Relaxed point defects in MgGa2S4 (C2/c)

Each is one defect in a periodic cell, named by the atoms that it adds and removes. Nearby atoms may have rearranged, and its site needn't be the most stable one. Unless it was free, the lattice is the bulk crystal's, which may come from another functional.

Ga in place of one S atom (Ga25Mg12S47, charge +1), loosely relaxed in r2SCAN:
84
Lattice="-4.0888 0 12.1518 -12.861 0 -0.017 -6.4305 -11.3149 -0.0085" pbc="T T T"
S -11.047 -10.395 0.022
S -7.952 -4.446 0.03
S -14.516 -8.634 0.06
S -7.869 -8.295 0.097
S -1.414 -1.027 0.107
S -8.2 -0.928 0.08
Ga -15.857 -10.397 0.735
Ga -9.383 -2.833 0.717
Ga -15.545 -6.761 0.884
Mg -6.992 -10.316 1.359
Mg -6.939 -6.302 1.412
Mg -13.404 -3.027 1.407
Ga -11.246 -6.75 2.096
Ga -10.809 -10.4 2.331
Ga -4.563 -2.856 2.266
S -6 -8.279 2.873
S -9.137 -6.309 2.929
S -5.978 -4.465 2.948
S -12.47 -1.029 2.861
S -12.258 -4.897 2.993
S -15.352 -3.157 3.02
S -9.111 -2.683 3.036
S -15.683 -10.394 3.055
S -12.14 -8.653 3.063
S -15.375 -6.832 3.107
S -5.602 -0.906 3.066
S -8.75 -10.304 3.216
Ga -16.774 -8.433 3.795
Ga -10.415 -0.954 3.785
Ga -10.184 -4.51 3.933
Mg -8.138 -8.04 4.367
Mg -14.575 -1.298 4.351
Ga -19.088 -10.326 4.509
Mg -14.384 -5.006 4.582
Ga -5.766 -4.544 5.171
Ga -11.88 -8.508 5.38
Ga -5.394 -0.9 5.395
S -13.493 -3.025 5.912
S -13.306 -6.875 6.001
S -6.849 -6.393 6.014
S -13.075 -10.401 6.071
S -16.806 -8.752 6.057
S -16.558 -4.929 6.082
S -10.01 -4.469 6.141
S -6.746 -2.647 6.073
S -10.483 -0.814 6.064
S -9.778 -8.369 6.188
S -3.326 -0.937 6.195
Ga -11.416 -2.796 6.754
Ga -17.599 -6.818 6.928
Ga -18.644 -10.417 7.083
Mg -8.936 -6.361 7.61
Mg -15.365 -2.945 7.593
Mg -8.969 -10.319 7.699
Ga -13.199 -6.791 8.225
Ga -12.93 -10.403 8.404
Ga -6.516 -2.823 8.39
S -7.988 -8.343 8.996
S -7.953 -4.453 9.01
S -14.436 -0.986 8.991
S -14.267 -8.643 9.096
S -11.11 -6.413 9.136
S -14.239 -4.915 9.055
S -11.148 -2.655 9.08
S -7.722 -0.923 9.095
S -10.904 -10.309 9.25
S -17.495 -6.807 9.157
S -17.314 -2.968 9.201
S -17.578 -10.399 9.33
Ga -18.79 -8.517 9.892
Ga -12.419 -0.881 9.912
Ga -12.154 -4.517 9.958
Mg -9.971 -8.361 10.616
Mg -16.405 -4.954 10.565
Mg -16.403 -0.995 10.61
Ga -7.821 -4.541 11.227
Ga -14.015 -8.468 11.404
Ga -7.526 -0.921 11.413
S -21.955 -10.313 11.994
S -15.477 -6.863 12.036
S -15.513 -3.002 12.002
S -8.852 -6.404 12.11
S -18.595 -4.927 12.107
S -8.873 -2.674 12.114

Ga in place of one S atom (Ga25Mg12S47, charge +3), relaxed in r2SCAN:
84
Lattice="-4.0888 0 12.1518 -12.861 0 -0.017 -6.4305 -11.3149 -0.0085" pbc="T T T"
S -4.796 -6.446 0.002
S -7.93 -4.382 -0.001
S -4.802 -2.681 0.004
S -10.99 -10.395 0.129
S -7.849 -8.276 0.178
S -1.397 -1.049 0.206
Ga -15.828 -10.395 0.657
Ga -9.373 -2.786 0.655
Ga -15.534 -6.81 0.83
Mg -6.986 -10.313 1.392
Mg -7.036 -6.225 1.369
Mg -13.494 -3.138 1.362
Ga -11.277 -6.745 2.11
Ga -4.583 -2.895 2.293
Ga -10.822 -10.408 2.432
S -9.145 -6.292 2.917
S -15.536 -10.403 2.998
S -12.273 -4.879 3.005
S -5.984 -4.52 2.975
S -15.353 -3.188 3.03
S -9.085 -2.675 2.983
S -12.15 -8.654 3.096
S -15.364 -6.821 3.058
S -5.599 -0.928 3.106
S -12.425 -0.799 3.147
S -5.951 -8.511 3.194
S -8.698 -10.274 3.329
Ga -16.601 -8.494 3.81
Ga -10.253 -0.913 3.793
Ga -10.186 -4.482 3.9
Mg -14.671 -1.37 4.417
Mg -8.237 -7.927 4.47
Ga -19.257 -10.33 4.576
Mg -14.366 -5.002 4.604
Ga -5.814 -4.545 5.202
Ga -11.96 -8.505 5.416
Ga -5.476 -0.918 5.441
S -13.489 -2.999 5.946
S -13.366 -6.864 6.031
S -13.131 -10.406 6.127
S -16.479 -8.636 6.113
S -6.837 -6.42 6.075
S -16.571 -4.896 6.067
S -10.008 -4.489 6.11
S -6.809 -2.671 6.114
S -10.18 -0.938 6.098
S -9.868 -8.367 6.233
S -3.405 -0.944 6.225
Ga -17.888 -10.403 6.675
Ga -11.412 -2.85 6.764
Ga -17.57 -6.761 6.95
Mg -9 -6.357 7.642
Mg -15.425 -2.964 7.609
Mg -9.199 -10.325 7.759
Ga -13.265 -6.798 8.26
Ga -6.574 -2.843 8.442
Ga -13.007 -10.406 8.465
S -8.078 -8.361 8.943
S -14.54 -0.972 8.94
S -17.778 -10.385 8.968
S -8.04 -4.458 9.038
S -11.167 -6.421 9.144
S -14.283 -4.899 9.072
S -11.162 -2.654 9.059
S -14.316 -8.638 9.176
S -17.48 -6.815 9.16
S -17.367 -2.974 9.23
S -7.761 -0.935 9.18
S -11.009 -10.307 9.37
Ga -18.882 -8.463 9.773
Ga -12.512 -0.914 9.769
Ga -12.186 -4.52 9.938
Mg -10 -8.341 10.644
Mg -16.42 -4.93 10.587
Mg -16.443 -1.003 10.642
Ga -7.892 -4.562 11.251
Ga -14.004 -8.455 11.478
Ga -7.509 -0.941 11.492
S -21.966 -10.302 12.035
S -18.587 -8.655 12.083
S -15.483 -6.852 12.057
S -18.632 -4.96 12.063
S -15.542 -2.963 12.06
S -12.273 -0.896 12.091

Ga in place of one S atom (Ga25Mg12S47, charge +5), loosely relaxed in r2SCAN:
84
Lattice="-4.0888 0 12.1518 -12.861 0 -0.017 -6.4305 -11.3149 -0.0085" pbc="T T T"
S -14.598 -8.638 -0.002
S -8.011 -8.322 0.077
S -8.004 -4.446 0.107
S -1.488 -0.994 0.112
S -4.73 -5.977 0.345
Ga -15.969 -10.395 0.629
Ga -9.435 -2.787 0.661
Ga -15.461 -6.725 0.878
Mg -13.417 -3.026 1.341
Mg -7.056 -10.296 1.433
Mg -7.224 -6.354 1.56
Ga -4.601 -3.949 1.732
Ga -10.985 -9.952 1.93
Ga -11.356 -6.695 2.062
S -15.53 -3.336 2.845
S -6.168 -8.314 2.856
S -15.885 -10.42 2.978
S -9.147 -10.381 3.04
S -12.398 -8.615 3
S -9.29 -6.443 3.046
S -12.343 -4.858 2.98
S -6.369 -4.262 3.01
S -9.328 -2.614 2.998
S -15.465 -6.857 3.101
S -12.911 -1.036 3.104
Ga -2.492 -1.24 3.604
Ga -16.956 -8.46 3.695
Ga -10.639 -0.906 3.723
Ga -10.252 -4.536 3.907
Mg -7.92 -8.138 4.597
Mg -14.407 -5.097 4.556
Ga -5.785 -4.506 5.165
Ga -11.921 -8.485 5.33
Mg -13.145 -0.938 5.638
S -3.192 -1.179 5.824
Ga -5.384 -0.895 5.9
S -13.113 -10.413 6.022
S -16.478 -8.562 5.991
S -13.302 -6.851 5.973
S -16.559 -4.867 6.025
S -19.853 -9.958 6.094
S -9.868 -8.382 6.143
S -6.805 -6.349 6.061
S -9.794 -4.432 6.096
S -13.392 -3.264 6.053
S -6.805 -2.594 6.073
S -10.562 -0.912 6.056
Ga -17.787 -10.166 6.911
Ga -17.573 -6.735 6.925
Ga -11.326 -3.066 6.937
Mg -9.047 -6.418 7.57
Mg -15.352 -3.09 7.633
Mg -8.855 -10.125 7.744
Ga -13.229 -6.774 8.193
Ga -13.053 -10.401 8.408
Ga -6.605 -2.809 8.4
S -14.488 -0.978 8.831
S -7.949 -4.52 8.91
S -14.351 -8.621 9.014
S -10.955 -10.451 9.062
S -17.431 -6.841 9.137
S -11.166 -6.441 9.149
S -14.271 -4.941 9.109
S -17.37 -2.929 9.118
S -7.83 -0.925 9.091
S -17.679 -10.346 9.181
S -8.146 -8.182 9.191
S -11.128 -2.701 9.178
Ga -18.885 -8.417 9.837
Ga -12.495 -0.904 9.79
Ga -12.192 -4.572 10.043
Mg -10.248 -8.545 10.541
Mg -16.45 -4.912 10.534
Mg -16.469 -1.011 10.56
Ga -7.771 -4.461 11.083
Ga -14.126 -8.403 11.301
Ga -7.588 -0.916 11.416
S -15.358 -10.382 11.942
S -22.099 -10.358 11.987
S -15.597 -6.856 12.011
S -18.571 -4.904 12.02
S -15.563 -2.952 11.958
S -8.956 -2.679 11.973
S -12.351 -0.886 12.119

Ga in place of one S atom (Ga25Mg12S47, charge -1), relaxed in r2SCAN:
84
Lattice="-4.0888 0 12.1518 -12.861 0 -0.017 -6.4305 -11.3149 -0.0085" pbc="T T T"
S -14.485 -4.946 0
S -8.171 -0.92 -0.01
S -7.834 -8.307 0.101
S -7.951 -4.481 0.066
S -1.42 -1.004 0.122
Ga -15.853 -10.411 0.683
Ga -9.357 -2.833 0.7
Ga -15.532 -6.795 0.874
Mg -6.986 -10.343 1.523
Mg -6.936 -6.414 1.528
Mg -13.369 -2.932 1.506
Ga -11.043 -10.296 2.172
Ga -11.182 -6.685 2.15
Ga -4.543 -2.929 2.267
S -6.032 -8.385 2.914
S -12.496 -0.994 2.92
S -15.638 -10.4 3.012
S -12.259 -8.488 3.014
S -12.171 -4.803 3.004
S -5.859 -4.67 2.963
S -9.06 -2.631 3.019
S -8.955 -10.29 3.084
S -15.436 -6.832 3.096
S -9.088 -6.391 3.065
S -15.281 -3.083 3.098
Ga -5.461 -0.941 3.084
Ga -16.835 -8.483 3.726
Ga -10.463 -0.906 3.722
Ga -10.083 -4.509 3.928
Mg -8 -8.429 4.523
Mg -14.375 -4.92 4.534
Mg -14.51 -1.008 4.502
Ga -5.821 -4.546 5.183
Ga -11.988 -8.483 5.335
Ga -5.6 -0.908 5.421
S -19.963 -10.346 5.919
S -16.586 -8.65 6.042
S -13.355 -6.786 5.97
S -6.835 -6.452 6.028
S -13.497 -2.97 5.955
S -10.254 -0.917 6.048
S -16.581 -4.901 6.091
S -10.021 -4.479 6.15
S -13.188 -10.334 6.161
S -9.924 -8.338 6.182
S -6.863 -2.729 6.162
S -3.507 -1.008 6.251
Ga -17.934 -10.407 6.737
Ga -11.438 -2.827 6.771
Ga -17.61 -6.772 6.933
Mg -9.015 -10.356 7.579
Mg -8.976 -6.399 7.561
Mg -15.436 -2.915 7.584
Ga -13.22 -6.736 8.185
Ga -12.939 -10.367 8.433
Ga -6.55 -2.866 8.426
S -8.068 -8.353 8.979
S -7.908 -4.567 9.012
S -14.51 -0.996 9.007
S -17.693 -10.393 9.065
S -14.251 -8.575 9.099
S -11.137 -6.395 9.123
S -14.253 -4.875 9.069
S -11.139 -2.661 9.089
S -7.711 -0.926 9.113
S -17.46 -6.84 9.159
S -10.905 -10.306 9.254
S -17.349 -3.001 9.252
Ga -18.869 -8.485 9.794
Ga -12.476 -0.907 9.807
Ga -12.165 -4.527 9.994
Mg -9.983 -8.379 10.632
Mg -16.416 -4.947 10.621
Mg -16.446 -0.987 10.628
Ga -7.794 -4.594 11.221
Ga -13.971 -8.423 11.393
Ga -7.544 -0.915 11.442
S -21.974 -10.327 12.03
S -15.162 -10.312 11.982
S -15.505 -2.976 12.025
S -18.599 -8.663 12.115
S -15.39 -6.794 12.074
S -8.842 -6.446 12.115
S -8.819 -2.751 12.061

Ga in place of one S atom (Ga25Mg12S47, charge -3), loosely relaxed in r2SCAN:
84
Lattice="-4.0888 0 12.1518 -12.861 0 -0.017 -6.4305 -11.3149 -0.0085" pbc="T T T"
S -14.503 -8.643 -0.009
S -14.475 -4.923 0.011
S -8.161 -0.917 -0.007
S -7.814 -8.293 0.118
S -7.921 -4.456 0.09
S -1.383 -1.004 0.092
Ga -15.822 -10.409 0.722
Ga -9.346 -2.829 0.732
Ga -15.535 -6.757 0.894
Mg -6.978 -10.347 1.519
Mg -13.405 -2.919 1.53
Mg -6.942 -6.37 1.583
Ga -11.211 -6.796 2.173
Ga -11.039 -10.741 2.431
Ga -4.69 -2.578 2.465
Ga -6.511 -0.931 2.717
S -6.05 -8.371 2.924
S -12.461 -0.997 2.929
S -12.262 -4.883 2.979
S -5.686 -4.728 2.971
S -15.654 -10.378 3.052
S -8.883 -10.309 3.111
S -12.196 -8.596 3.062
S -15.369 -6.881 3.11
S -9.114 -6.4 3.085
S -15.314 -3.003 3.12
S -9.12 -2.714 3.062
Ga -16.857 -8.467 3.74
Ga -10.437 -0.917 3.746
Ga -10.202 -4.559 3.939
Mg -8.024 -8.432 4.534
Mg -14.444 -4.892 4.514
Mg -14.506 -0.994 4.505
Ga -5.487 -0.905 4.969
Ga -5.839 -4.561 5.161
Ga -12.005 -8.48 5.344
S -19.942 -10.332 5.937
S -13.317 -6.735 5.993
S -13.497 -2.966 5.95
S -13.141 -10.336 6.119
S -16.578 -8.641 6.064
S -6.833 -6.472 6.051
S -16.575 -4.916 6.115
S -6.802 -2.729 6.101
S -10.247 -0.924 6.076
S -9.922 -8.309 6.206
S -10.057 -4.497 6.164
S -3.527 -0.99 6.206
Ga -17.921 -10.403 6.76
Ga -11.451 -2.834 6.789
Ga -17.61 -6.771 6.96
Mg -9.051 -10.349 7.54
Mg -15.483 -2.905 7.53
Mg -8.962 -6.388 7.587
Ga -13.217 -6.749 8.208
Ga -6.522 -2.869 8.35
Ga -12.905 -10.384 8.362
S -14.536 -0.996 8.946
S -8.06 -8.357 9
S -7.865 -4.574 9.013
S -17.702 -10.401 9.084
S -14.219 -8.6 9.109
S -14.245 -4.879 9.091
S -11.157 -2.66 9.099
S -7.665 -0.937 9.073
S -17.445 -6.853 9.185
S -11.126 -6.392 9.153
S -17.335 -3.022 9.246
S -10.892 -10.291 9.261
Ga -18.866 -8.491 9.824
Ga -12.527 -0.911 9.814
Ga -12.163 -4.531 10.018
Mg -16.433 -0.994 10.604
Mg -9.97 -8.374 10.661
Mg -16.395 -4.955 10.651
Ga -7.799 -4.526 11.241
Ga -13.969 -8.508 11.43
Ga -7.527 -0.915 11.41
S -21.938 -10.334 12.04
S -15.491 -2.971 12.043
S -15.107 -10.371 12.056
S -15.337 -6.804 12.084
S -8.833 -6.418 12.121
S -8.794 -2.7 12.072

Ga in place of one S atom (Ga25Mg12S47, charge +2, atomic moments summing to 0.6 μB), loosely relaxed in r2SCAN:
84
Lattice="-4.0888 0 12.1518 -12.861 0 -0.017 -6.4305 -11.3149 -0.0085" pbc="T T T"
S -11.089 -10.395 -0.002
S -7.957 -4.411 0.024
S -7.854 -8.305 0.167
S -1.406 -1.017 0.181
Ga -15.837 -10.405 0.682
Ga -9.383 -2.792 0.675
Ga -15.545 -6.805 0.841
Mg -7.032 -6.274 1.411
Mg -13.488 -3.062 1.402
Mg -6.987 -10.316 1.475
Ga -11.284 -6.752 2.109
Ga -10.918 -10.408 2.314
Ga -4.595 -2.875 2.291
S -15.539 -10.405 3.016
S -9.155 -6.338 2.955
S -12.276 -4.871 2.991
S -5.961 -4.538 2.971
S -9.119 -2.674 2.998
S -12.225 -8.638 3.056
S -15.415 -6.806 3.068
S -15.364 -3.125 3.055
S -5.686 -0.941 3.059
S -8.87 -10.31 3.203
S -5.976 -8.544 3.232
S -12.457 -0.746 3.232
Ga -16.635 -8.507 3.828
Ga -10.289 -0.898 3.83
Ga -10.189 -4.503 3.906
Mg -8.257 -8.086 4.445
Mg -14.701 -1.248 4.414
Mg -14.382 -4.972 4.589
Ga -19.37 -10.302 4.856
Ga -5.802 -4.571 5.2
Ga -11.971 -8.507 5.373
Ga -5.502 -0.915 5.387
S -13.48 -2.954 5.935
S -13.29 -6.8 6.012
S -13.152 -10.401 6.095
S -16.353 -8.581 6.125
S -6.814 -6.457 6.055
S -16.56 -4.887 6.083
S -10.042 -4.534 6.117
S -6.803 -2.691 6.094
S -10.048 -1.005 6.123
S -9.893 -8.372 6.227
S -3.452 -0.961 6.229
Ga -17.712 -10.411 6.697
Ga -11.394 -2.838 6.76
Ga -17.545 -6.779 6.946
Mg -8.962 -6.375 7.629
Mg -15.401 -2.95 7.606
Mg -9.164 -10.327 7.695
Ga -13.229 -6.782 8.24
Ga -12.988 -10.406 8.43
Ga -6.55 -2.848 8.418
S -8.054 -8.387 8.943
S -14.512 -0.95 8.938
S -17.681 -10.391 9.03
S -8.007 -4.468 9.035
S -14.285 -8.626 9.143
S -14.267 -4.896 9.071
S -11.156 -2.655 9.069
S -17.499 -6.8 9.165
S -11.141 -6.415 9.157
S -17.348 -2.971 9.229
S -7.736 -0.941 9.15
S -10.983 -10.307 9.324
Ga -18.851 -8.495 9.776
Ga -12.48 -0.893 9.777
Ga -12.175 -4.518 9.957
Mg -9.992 -8.363 10.643
Mg -16.423 -4.928 10.598
Mg -16.435 -0.983 10.634
Ga -7.875 -4.561 11.253
Ga -14.009 -8.47 11.457
Ga -7.524 -0.924 11.471
S -15.457 -6.838 12.049
S -21.979 -10.307 12.062
S -18.601 -8.659 12.102
S -8.888 -6.445 12.141
S -18.629 -4.943 12.097
S -15.551 -2.95 12.06
S -8.889 -2.68 12.144
S -12.277 -0.906 12.11

Ga in place of one S atom (Ga25Mg12S47, charge -2, atomic moments summing to 0.5 μB), relaxed in r2SCAN:
84
Lattice="-4.0888 0 12.1518 -12.861 0 -0.017 -6.4305 -11.3149 -0.0085" pbc="T T T"
S -14.466 -4.932 0.009
S -7.812 -8.301 0.106
S -7.921 -4.463 0.081
S -1.389 -1.001 0.103
Ga -15.822 -10.409 0.704
Ga -9.334 -2.821 0.721
Ga -15.521 -6.775 0.887
Mg -6.977 -10.347 1.519
Mg -6.94 -6.395 1.548
Mg -13.389 -2.919 1.519
Ga -11.191 -6.725 2.162
Ga -11.056 -10.486 2.28
Ga -4.653 -2.791 2.346
S -6.038 -8.387 2.916
S -12.479 -0.995 2.928
Ga -6.063 -0.954 2.876
S -15.64 -10.386 3.034
S -12.218 -8.527 3.04
S -12.215 -4.829 2.991
S -5.698 -4.78 2.979
S -9.069 -2.663 3.046
S -8.931 -10.294 3.085
S -15.381 -6.862 3.105
S -9.095 -6.385 3.073
S -15.328 -3.015 3.096
Ga -16.842 -8.469 3.732
Ga -10.445 -0.907 3.728
Ga -10.137 -4.521 3.933
Mg -8.016 -8.43 4.521
Mg -14.424 -4.888 4.516
Mg -14.542 -0.991 4.486
Ga -5.826 -4.559 5.179
Ga -5.575 -0.899 5.213
Ga -11.997 -8.469 5.344
S -19.964 -10.342 5.919
S -13.508 -2.956 5.941
S -13.339 -6.748 5.978
S -6.831 -6.466 6.043
S -13.165 -10.321 6.147
S -16.586 -8.65 6.052
S -16.575 -4.906 6.114
S -6.833 -2.739 6.136
S -10.253 -0.92 6.057
S -9.921 -8.317 6.19
S -10.053 -4.488 6.157
S -3.535 -0.995 6.22
Ga -17.937 -10.408 6.74
Ga -11.455 -2.826 6.772
Ga -17.606 -6.773 6.949
Mg -9.037 -10.351 7.555
Mg -8.964 -6.39 7.573
Mg -15.46 -2.905 7.554
Ga -13.213 -6.736 8.193
Ga -12.913 -10.369 8.401
Ga -6.523 -2.868 8.389
S -8.057 -8.354 8.986
S -7.87 -4.575 9.009
S -14.518 -0.993 8.975
S -17.694 -10.393 9.067
S -14.227 -8.581 9.106
S -11.125 -6.393 9.137
S -14.239 -4.872 9.082
S -11.141 -2.662 9.086
S -7.674 -0.93 9.093
S -17.445 -6.842 9.174
S -10.89 -10.296 9.26
S -17.331 -3.008 9.252
Ga -18.861 -8.484 9.807
Ga -12.491 -0.909 9.802
Ga -12.153 -4.528 10.008
Mg -9.961 -8.378 10.647
Mg -16.39 -4.944 10.638
Mg -16.424 -0.987 10.62
Ga -7.778 -4.566 11.226
Ga -13.958 -8.46 11.41
Ga -7.523 -0.916 11.424
S -21.942 -10.331 12.038
S -15.119 -10.337 12.014
S -15.484 -2.965 12.042
S -18.586 -8.65 12.126
S -15.352 -6.794 12.08
S -8.824 -6.433 12.118
S -8.79 -2.732 12.055
S -12.239 -0.914 12.135

Ga in place of one Mg atom (Ga25Mg11S48, charge -1), relaxed in r2SCAN:
84
Lattice="-4.0888 0 12.1518 -12.861 0 -0.017 -6.4305 -11.3149 -0.0085" pbc="T T T"
S -11.149 -10.433 0.007
S -7.906 -8.486 0.038
S -14.469 -4.888 0.025
S -8.002 -4.441 0.017
S -4.747 -2.699 0.022
S -1.412 -1.007 0.112
Ga -9.387 -2.815 0.646
Ga -15.84 -10.396 0.67
Ga -15.497 -6.785 0.851
Mg -6.939 -10.356 1.509
Ga -6.955 -6.45 1.503
Mg -13.373 -2.935 1.498
Ga -11.245 -6.786 2.147
Ga -10.9 -10.403 2.33
Ga -4.495 -2.821 2.366
S -12.468 -1.009 2.903
S -15.591 -10.428 2.992
S -12.255 -8.665 3.042
S -5.976 -8.479 2.976
S -12.272 -4.887 2.971
S -5.876 -4.451 2.993
S -9.135 -2.697 2.992
S -8.87 -10.312 3.149
S -15.399 -6.86 3.086
S -9.22 -6.457 3.122
S -15.285 -2.971 3.144
S -5.693 -0.91 3.051
Ga -16.784 -8.54 3.742
Ga -10.429 -0.919 3.701
Ga -10.183 -4.557 3.906
Mg -14.398 -4.941 4.523
Mg -14.388 -0.986 4.536
Mg -7.947 -8.372 4.55
Ga -5.742 -4.483 5.188
Ga -11.948 -8.472 5.35
Ga -5.48 -0.899 5.37
S -19.935 -10.32 5.943
S -13.474 -2.98 5.939
S -13.355 -6.822 5.986
S -6.809 -6.376 6.031
S -10.23 -0.901 6.034
S -13.13 -10.382 6.079
S -16.545 -8.637 6.072
S -16.53 -4.902 6.103
S -10.012 -4.454 6.129
S -6.816 -2.642 6.099
S -9.895 -8.323 6.197
S -3.449 -1 6.189
Ga -17.897 -10.393 6.741
Ga -11.415 -2.804 6.758
Ga -17.598 -6.764 6.935
Mg -8.985 -10.328 7.584
Mg -8.986 -6.35 7.583
Mg -15.416 -2.939 7.574
Ga -13.231 -6.766 8.215
Ga -12.932 -10.393 8.406
Ga -6.555 -2.807 8.406
S -8.074 -8.322 8.971
S -14.3 -4.904 9.044
S -7.961 -4.454 9.035
S -14.521 -1.001 8.978
S -17.699 -10.379 9.069
S -14.285 -8.638 9.079
S -11.161 -6.376 9.138
S -11.153 -2.639 9.064
S -7.736 -0.903 9.131
S -10.895 -10.317 9.207
S -17.474 -6.819 9.163
S -17.357 -2.98 9.21
Ga -18.88 -8.47 9.799
Ga -12.489 -0.897 9.794
Ga -12.228 -4.481 9.973
Mg -10.015 -8.37 10.624
Mg -16.43 -4.942 10.627
Mg -16.445 -0.984 10.612
Ga -7.786 -4.56 11.258
Ga -14.048 -8.545 11.409
Ga -7.54 -0.924 11.465
S -21.959 -10.312 12.003
S -8.752 -6.455 12.049
S -15.547 -2.969 12.005
S -18.571 -8.661 12.106
S -15.424 -6.857 12.064
S -12.28 -0.905 12.113
